Relaxed structures: amorphous C72B28 at 2.901 g/cm³

A learned potential made each cell by melting and quenching, and DFT then relaxed it at 0 K.

A cell of the glass, at a fixed density (28 B and 72 C atoms), relaxed in r2SCAN+rVV10:
100
Lattice="8.7428 0 0 0 8.7428 0 0 0 8.7428" pbc="T T T"
C 0.457 7.155 0.011
B 0.133 3.493 0.116
B 4.567 1.997 0.244
C 6.237 4.348 0.326
C 3.296 3.135 0.398
C 3.369 0.777 0.51
C 7.79 7.191 0.461
B 7.439 5.729 0.906
B 2.902 7.085 0.95
C 1.385 6.799 1.142
B 1.652 5.335 1.161
C 5.338 7.231 1.226
C 6.845 1.716 1.266
C 0.58 1.268 1.418
C 0.636 2.773 1.479
B 6.274 3.319 1.54
C 5.422 1.938 1.589
C 7.587 8.065 1.802
B 2.985 3.262 1.86
C 4.105 6.804 1.855
C 3.104 0.723 1.996
C 7.844 0.87 2.012
C 6.19 7.773 2.164
C 1.607 0.467 2.307
C 2.304 4.58 2.322
C 7.406 5.353 2.326
B 1.311 7.59 2.511
B 1.062 3.686 2.61
C 3.4 2.08 2.791
C 6.817 4.128 2.801
B 3.91 8.246 2.778
C 4.858 2.048 2.863
C 8.442 7.475 2.964
C 4.386 5.8 3.101
C 8.152 6.09 3.206
C 2.951 5.437 3.373
C 5.494 8.009 3.412
B 7.814 0.985 3.622
C 1.503 1.066 3.633
B 5.552 4.742 3.566
C 7.632 3.361 3.717
C 2.189 6.833 3.68
C 2.508 2.02 4.033
C 0.241 3.845 3.979
C 0.229 5.311 4.032
C 5.543 1.903 4.104
C 4.733 6.839 4.203
C 8.284 8.285 4.228
C 7.044 2.204 4.262
C 3.34 7.658 4.251
B 5.934 0.33 4.383
C 0.464 0.714 4.434
C 1.402 5.946 4.625
B 1.719 3.35 4.705
C 2.483 4.89 4.691
C 5.655 4.599 5.162
B 3.324 1.47 5.36
C 4.802 2.19 5.401
C 3.358 8.601 5.383
B 5.452 6.118 5.496
B 0.293 6.286 5.642
C 8.179 7.571 5.572
B 7.229 2.491 5.827
C 4.591 3.649 5.827
B 3.12 4.158 5.799
C 5.927 0.141 5.938
C 0.564 0.994 5.861
C 6.675 3.927 6.233
B 2.098 0.575 6.325
C 1.929 3.214 6.312
B 4.534 8.333 6.332
C 5.777 1.56 6.396
C 8.476 1.923 6.524
B 6.875 7.762 6.485
C 0.013 5.207 6.603
B 0.091 8.475 6.613
C 2.566 1.996 6.83
C 5.464 3.628 7.105
B 1.031 4.161 7.062
C 7.443 4.972 7.118
B 6.242 6.019 7.135
C 2.237 6.778 7.18
C 3.513 6.404 7.401
C 2.128 8.22 7.499
B 0.999 6.002 7.678
C 4.331 7.653 7.737
C 5.638 2.226 7.752
C 8.538 2.032 7.983
C 5.313 4.862 7.989
C 3.887 5.192 8.026
C 0.715 8.44 8.037
C 6.803 7.475 8.059
B 2.878 1.921 8.349
B 7.006 1.974 8.547
C 2.956 4.342 8.491
C 1.495 4.628 8.5
C 7.561 4.489 8.557
C 5.513 7.454 8.574
C 3.209 8.246 8.585
C 0.539 1 8.701

A cell of the glass, at a fixed density (28 B and 72 C atoms), relaxed in r2SCAN+rVV10:
100
Lattice="8.7428 0 0 0 8.7428 0 0 0 8.7428" pbc="T T T"
C 0.906 1.66 0.189
B 6.579 4.474 0.391
C 7.289 5.962 0.42
C 8.501 7.983 0.38
C 3.494 1.683 0.533
C 2.679 4.15 0.483
B 2.675 5.766 0.455
C 7.031 8.504 0.522
B 8.55 2.676 0.584
B 2.688 7.874 0.72
B 4.151 4.388 0.756
C 6.281 7.171 0.765
C 3.881 6.907 0.881
C 2.1 1.888 1.182
C 1.959 3.365 1.581
B 4.552 2.038 1.719
C 0.5 3.715 1.652
C 0.419 5.123 1.747
B 6.889 0.576 1.838
C 8.008 6.02 1.772
C 1.696 5.863 1.866
C 8.63 7.463 1.872
C 6.073 1.857 1.959
C 6.229 4.346 2.013
C 2.178 8.329 2.081
C 4.726 4.43 2.209
C 1.938 0.95 2.327
C 4.403 6.889 2.276
C 5.927 6.904 2.262
C 1.237 7.16 2.458
C 6.771 5.63 2.606
B 8.301 2.946 2.722
C 6.742 3.048 2.68
C 4.04 3.204 2.789
C 7.957 8.516 2.768
B 5.255 0.688 2.853
C 2.601 3.687 2.928
B 3.812 8.318 2.866
C 2.655 5.228 3.044
C 4.119 5.602 2.954
B 6.371 8.163 3.212
C 1.632 1.401 3.688
C 0.244 2.192 3.917
C 0.971 6.671 3.891
B 4.691 2.56 4.016
B 1.966 2.855 4.086
C 6.226 2.908 4.08
C 7.03 5.462 4.091
C 8.363 8.653 4.09
B 8.546 5.585 4.295
C 5.725 0.521 4.411
C 2.23 5.961 4.351
C 4.589 5.972 4.429
C 3.382 8.285 4.397
B 1.907 0.076 4.464
B 6.045 6.589 4.631
C 0.66 7.845 4.729
C 8.127 1.216 4.756
C 6.306 4.243 4.796
C 6.655 1.684 4.899
C 3.4 6.81 4.873
C 0.818 3.225 5.114
C 4.833 4.706 5.103
C 4.395 0.355 5.245
C 4.121 1.832 5.309
C 0.389 4.627 5.351
B 1.834 5.01 5.516
B 6.119 7.776 5.736
C 0.044 1.201 6.102
C 4.053 4.1 6.112
C 6.768 4.038 6.263
C 3.456 7.213 6.318
B 0.666 7.485 6.316
B 6.418 2.352 6.365
C 0.534 2.481 6.395
C 4.056 2.624 6.423
B 8.094 4.992 6.411
C 4.679 8.145 6.426
C 2.763 4.678 6.717
B 7.246 8.409 6.839
C 0.047 0.134 6.97
B 5.453 4.309 7.028
C 8.432 6.381 7
C 2.201 7.409 6.993
B 7.86 3.017 7.081
C 2.967 6.017 7.432
B 1.254 2.679 7.711
C 6.613 1.929 7.793
C 2.336 3.685 7.83
B 3.459 2.532 7.885
C 4.933 8.598 7.854
C 6.446 0.407 8.015
C 2.189 8.411 8.12
B 4.406 6.002 8.208
C 8.176 6.705 8.287
C 0.723 0.237 8.362
B 3.576 0.495 8.357
C 5.168 4.627 8.407
C 7.293 3.036 8.595
C 5.046 7.294 8.668

A cell of the glass, at a fixed density (28 B and 72 C atoms), relaxed in r2SCAN+rVV10:
100
Lattice="8.7428 0 0 0 8.7428 0 0 0 8.7428" pbc="T T T"
C 3.827 2.672 0.13
C 0.217 4.218 0.1
C 4.786 1.613 0.272
C 7.317 6.199 0.322
B 8.348 2.886 0.354
C 5.216 7.844 0.469
B 6.343 1.98 0.712
C 5.355 4.655 0.676
C 3.761 7.143 0.705
C 4.574 0.389 0.935
C 7.52 0.834 0.977
C 8.426 5.293 1.067
C 0.977 6.106 1.088
C 2.287 5.188 1.154
C 6.417 7.236 1.231
B 3.16 8.502 1.196
C 1.635 0.061 1.375
C 8.507 1.874 1.529
B 2.114 2.584 1.467
B 6.352 4.039 1.714
C 3.374 6.113 1.757
C 1.228 1.406 1.928
C 7.196 8.367 1.93
C 4.628 5.272 2.053
C 2.327 3.964 2.203
B 1.108 7.292 2.217
C 5.874 2.716 2.251
C 7.706 4.798 2.261
B 5.992 6.214 2.431
B 4.576 0.25 2.727
C 4.508 2.761 2.717
C 3.857 4.079 2.843
C 8.259 7.516 2.833
C 8.136 2.32 2.926
C 6.294 0.341 2.969
C 2.544 6.71 3.014
C 7.41 6.086 3.145
C 6.694 1.853 3.202
C 8.415 3.841 3.183
C 3.991 1.575 3.271
C 1.316 4.101 3.381
B 0.67 1.65 3.616
C 3.611 7.694 3.597
B 1.92 5.472 4.016
C 4.691 6.85 4.268
C 8.151 8.128 4.282
C 0.589 0.312 4.432
C 3.247 1.362 4.417
C 1.341 2.914 4.405
C 3.831 4.385 4.357
C 6.604 8.574 4.353
C 6.381 2.071 4.643
C 7.903 4.16 4.599
C 7.722 5.674 4.568
C 3.117 8.674 4.818
C 4.531 5.554 4.92
C 5.798 7.466 4.853
C 2.494 2.306 5.242
B 6.673 3.406 5.184
C 6.273 0.912 5.324
B 8.302 6.919 5.268
C 1.642 8.523 5.264
B 3.075 5.14 5.444
C 0.319 3.452 5.467
C 1.582 5.736 5.604
B 6.649 6.5 5.719
B 3.52 3.427 5.8
B 4.198 7.934 5.754
C 5.536 5.366 5.976
B 1.433 7.231 6.158
B 1.59 1.484 6.305
C 0.82 4.575 6.318
C 5.965 4.044 6.394
C 0.195 2.261 6.465
C 7.831 7.264 6.723
C 6.053 0.622 6.78
B 2.314 4.507 6.809
C 4.794 3.228 6.911
C 4.231 7.192 7.053
B 5.52 6.22 7.229
B 7.359 8.65 7.227
C 6.914 4.255 7.54
B 8.468 4.821 7.466
B 5.578 1.921 7.573
C 8.175 2.01 7.602
B 5.299 8.104 7.612
C 1.869 7.314 7.713
C 2.111 1.279 7.785
C 8.253 6.555 7.948
C 7.005 2.819 8.133
C 3.259 6.649 8.066
C 8.167 0.596 8.332
B 3.08 5.036 8.308
B 2.388 8.726 8.341
C 6.229 5.39 8.413
B 1.721 3.987 8.512
C 4.296 4.004 8.542
C 0.8 6.716 8.495
C 2.42 2.487 8.609
B 0.823 0.148 8.722

A cell of the glass, at a fixed density (28 B and 72 C atoms), relaxed in r2SCAN+rVV10:
100
Lattice="8.7428 0 0 0 8.7428 0 0 0 8.7428" pbc="T T T"
C 2.951 3.868 0.232
C 3.247 5.403 0.288
B 7.117 5.738 0.333
C 1.631 3.283 0.363
C 6.897 3.096 0.534
B 5.323 2.776 0.608
C 5.624 6.415 0.586
C 7.65 1.783 0.785
C 4.527 5.44 0.771
C 2.473 0.256 0.874
C 0.33 7.94 0.943
C 1.818 7.617 1.119
C 7.216 4.363 1.299
C 8.146 6.703 1.288
B 4.363 0.341 1.398
B 3.863 3.288 1.43
C 4.895 4.322 1.602
B 8.742 1.678 1.835
B 1.571 2.634 1.764
C 5.719 7.154 1.82
C 4.495 1.858 1.875
B 2.863 1.274 2.017
C 8.478 4.391 1.976
C 0.204 5.658 2.016
C 0.168 0.162 2.178
C 7.111 7.357 2.238
C 6.168 4.412 2.365
C 4.635 7.825 2.462
C 1.938 7.264 2.616
C 7.557 8.667 2.626
B 0.282 3.157 2.704
C 1.347 5.897 2.749
B 6.376 3.01 3.041
C 3.321 7.188 3.23
C 5.117 2.16 3.278
C 1.726 3.376 3.302
C 1.21 8.558 3.285
C 7.711 2.29 3.438
C 2.448 0.8 3.462
C 2.075 4.895 3.454
C 7.157 0.843 3.698
B 3.44 5.597 3.686
B 6.086 4.953 3.812
B 7.333 6.801 3.823
B 4.986 8.327 3.937
C 5.703 1.016 4.087
B 4.297 3.134 4.218
C 3.367 8.452 4.178
C 2.11 2.165 4.318
C 4.599 4.712 4.262
C 6.033 7.209 4.659
C 0.507 8.353 4.687
C 8.129 2.651 4.766
C 0.022 6.863 4.785
C 7.871 0.351 4.957
C 7.045 4.731 5.149
B 1.253 5.784 5.13
C 8.235 4.001 5.195
C 3.33 2.496 5.286
B 5.196 0.856 5.529
B 1.065 1.892 5.621
C 2.931 8.644 5.589
C 8.051 1.657 5.728
C 6.997 8.061 5.652
C 1.422 0.186 5.829
C 4.763 5.046 5.787
C 0.601 4.412 5.927
C 5.594 6.305 5.877
C 3.758 1.171 6.001
B 5.831 3.939 5.955
C 7.955 6.996 6.087
B 3.322 4.974 6.286
C 7.021 5.817 6.284
C 2.402 6.217 6.301
C 2.85 3.468 6.429
C 3.343 7.478 6.431
C 5.853 8.52 6.523
C 1.359 3.229 6.557
C 4.877 7.278 6.677
C 5.927 2.745 6.849
C 7.32 2.012 6.988
B 0.294 5.153 7.335
B 0.171 7.308 7.294
B 1.181 0.242 7.39
B 3.716 1.279 7.569
C 7.46 5.119 7.606
C 1.405 6.282 7.555
C 3.563 3.31 7.698
B 6.98 3.626 7.704
C 6.004 0.209 7.915
C 4.793 2.659 7.879
B 3.195 7.85 7.935
C 0.86 3.052 8.007
C 2.462 0.565 8.226
B 8.205 2.473 8.245
B 5.066 7.338 8.221
B 7.414 0.77 8.32
C 8.681 8.471 8.281
C 4.749 0.09 8.618
C 2.4 6.63 8.718

A cell of the glass, at a fixed density (28 B and 72 C atoms), relaxed in r2SCAN+rVV10:
100
Lattice="8.7428 0 0 0 8.7428 0 0 0 8.7428" pbc="T T T"
B 0.894 3.417 0.228
C 2.102 4.744 0.203
C 4.266 7.693 0.231
B 3.994 0.537 0.38
C 0.097 8.007 0.449
B 7.895 5.417 0.488
C 1.493 5.979 0.493
C 5.861 7.64 0.474
B 7.034 3.357 0.657
B 5.414 1.966 0.826
B 6.109 6.06 0.793
C 2.17 2.567 0.941
C 8.435 3.999 1.04
C 2.981 3.873 1.076
C 1.432 8.324 1.131
B 4.515 4.229 1.187
C 5.716 3.31 1.364
C 6.407 8.609 1.394
C 3.763 6.886 1.466
C 4.739 5.689 1.628
B 2.127 6.831 1.584
C 7.838 8.347 1.658
C 1.031 0.754 1.983
C 7.248 5.916 2.006
C 4.188 0.576 2.077
C 5.665 0.873 2.065
C 8.47 0.853 2.238
C 1.908 1.858 2.268
B 8.091 3.54 2.493
C 7.817 7.07 2.519
B 3.127 4.057 2.608
C 4.106 7.871 2.602
B 6.194 2.203 2.772
C 7.802 2.036 2.924
B 2.03 5.344 2.927
C 3.232 1.408 2.955
C 7.227 4.754 3.015
C 0.941 4.251 3.119
C 4.882 5.601 3.206
C 1.574 2.867 3.446
C 3.321 2.803 3.512
B 5.141 7.183 3.561
B 8.614 6.534 3.685
C 5.932 4.655 3.793
B 3.457 5.231 3.843
C 8.496 4.953 3.873
B 2.087 6.746 3.877
C 3.209 7.816 3.851
C 5.707 3.122 4.035
C 2.811 0.495 4.126
C 8.039 1.924 4.463
C 0.828 2.213 4.673
C 4.256 3.002 4.671
B 1.464 0.792 4.817
C 0.729 7.005 4.799
C 7.87 0.464 4.95
C 5.84 7.697 4.884
C 6.534 0.231 5.105
C 6.819 2.763 5.112
C 3.683 4.36 5.183
C 6.103 5.104 5.234
B 4.264 7.84 5.254
C 0.429 8.417 5.329
C 8.54 4.594 5.406
B 0.936 3.5 5.476
C 3.665 0.601 5.641
B 6.455 6.51 5.649
C 4.388 1.949 5.793
C 7.108 4.115 5.833
B 6.055 1.584 5.878
C 2.334 4.153 5.909
C 0.479 5.875 5.971
C 4.68 5.086 6.069
C 1.822 5.475 6.431
C 4.086 6.473 6.506
C 2.579 0.417 6.568
C 2.703 6.589 6.669
C 0.524 8.013 6.851
B 2.785 2.851 7.066
B 5.135 3.976 7.099
C 7.082 6.587 7.116
C 8.624 6.682 7.117
C 2.093 7.883 7.139
C 1.994 1.542 7.246
C 4.288 2.664 7.264
C 6.668 4.061 7.312
B 1.968 4.361 7.518
B 7.093 0.282 7.592
C 0.563 1.475 7.631
C 6.365 1.564 7.556
B 4.81 7.351 7.556
C 6.302 7.736 7.692
C 8.636 0.173 7.839
C 8.718 2.671 7.808
C 7.239 2.793 7.973
C 6.799 5.402 8.064
C 4.934 1.616 8.182
B 2.634 1.46 8.705
C 0.245 6.517 8.651
B 2.552 8.369 8.717

A cell of the glass, at a fixed density (28 B and 72 C atoms), relaxed in r2SCAN+rVV10:
100
Lattice="8.7428 0 0 0 8.7428 0 0 0 8.7428" pbc="T T T"
C 1.754 6.866 0.067
C 7.284 0.56 0.197
C 5.994 4.465 0.189
B 6.584 6.565 0.162
C 2.696 8.137 0.279
C 3.353 5.138 0.481
B 4.927 5.562 0.518
B 4.276 7.982 0.51
C 3.21 3.644 0.6
C 8.48 8.558 0.567
B 2.179 0.712 0.876
B 4.888 0.944 0.992
C 7.356 2.642 0.979
C 6.493 1.38 1.149
C 0.65 0.997 1.207
C 0.409 4.926 1.232
C 6.766 4.016 1.4
C 1.458 6.193 1.492
C 3.387 1.424 1.625
C 8.709 2.3 1.555
C 3.606 2.842 1.644
C 7.211 6.569 1.601
C 2.785 5.693 1.699
B 0.823 3.525 1.95
C 7.824 5.164 1.918
C 8.166 7.713 1.882
C 4.999 8.194 2.029
C 5.037 5.6 2.123
B 0.787 7.228 2.426
B 6.214 0.673 2.513
B 5.656 4.192 2.532
B 5.933 6.864 2.469
B 0.055 1.101 2.741
C 4.238 3.289 2.849
C 3.751 5.752 2.818
C 7.658 0.013 2.895
C 3.904 8.26 2.99
C 3.274 0.867 3.097
B 8.492 2.697 3.347
C 1.317 3.202 3.366
B 1.799 0.567 3.64
C 3.563 4.425 3.563
B 7.843 5.098 3.551
C 3.476 7.038 3.616
C 5.559 1.467 3.668
C 4.21 2.005 3.766
C 1.248 7.816 3.78
C 0.974 1.879 3.898
B 2.101 4.337 3.922
C 6.496 4.403 3.884
C 5.937 6.826 4.072
C 7.656 8.467 4.346
B 7.263 3.162 4.353
C 2.26 6.953 4.449
C 1.6 5.6 4.583
B 4.716 7.486 4.593
B 5.684 5.373 4.682
C 0.05 5.695 4.804
B 0.099 7.495 4.845
C 6.217 1.677 4.858
B 7.025 7.195 5.092
C 7.261 0.785 5.154
B 3.68 4.034 5.199
C 1.347 1.374 5.278
C 3.956 2.416 5.261
B 2.891 1.304 5.619
C 2.324 4.84 5.752
C 7.525 3.542 5.9
C 4.977 4.726 5.938
C 5.34 2.232 5.988
B 2.394 7.353 6.042
C 4.443 7.99 6.035
C 0.545 0.372 6.061
C 8.585 4.752 6.101
C 3.321 0.013 6.321
C 7.964 0.95 6.37
C 1.225 4.091 6.423
C 5.976 3.676 6.45
B 1.075 2.488 6.56
C 4.422 5.837 6.641
C 6.649 6.938 6.551
C 0.98 7.921 6.597
C 2.949 5.953 6.69
C 8.175 2.442 6.776
C 5.206 7.093 6.968
C 5.525 1.382 7.246
B 6.961 0.927 7.522
C 8.334 5.402 7.454
C 7.325 6.356 7.588
C 2.092 2.022 7.71
B 3.07 0.727 7.774
C 6.269 3.696 7.863
C 1.535 4.366 7.867
C 2.435 5.654 8.108
B 0.576 7.658 8.144
C 4.564 1.003 8.16
B 7.495 2.836 8.151
C 2.326 3.218 8.363
C 0.281 4.762 8.49
C 5.178 7.061 8.482
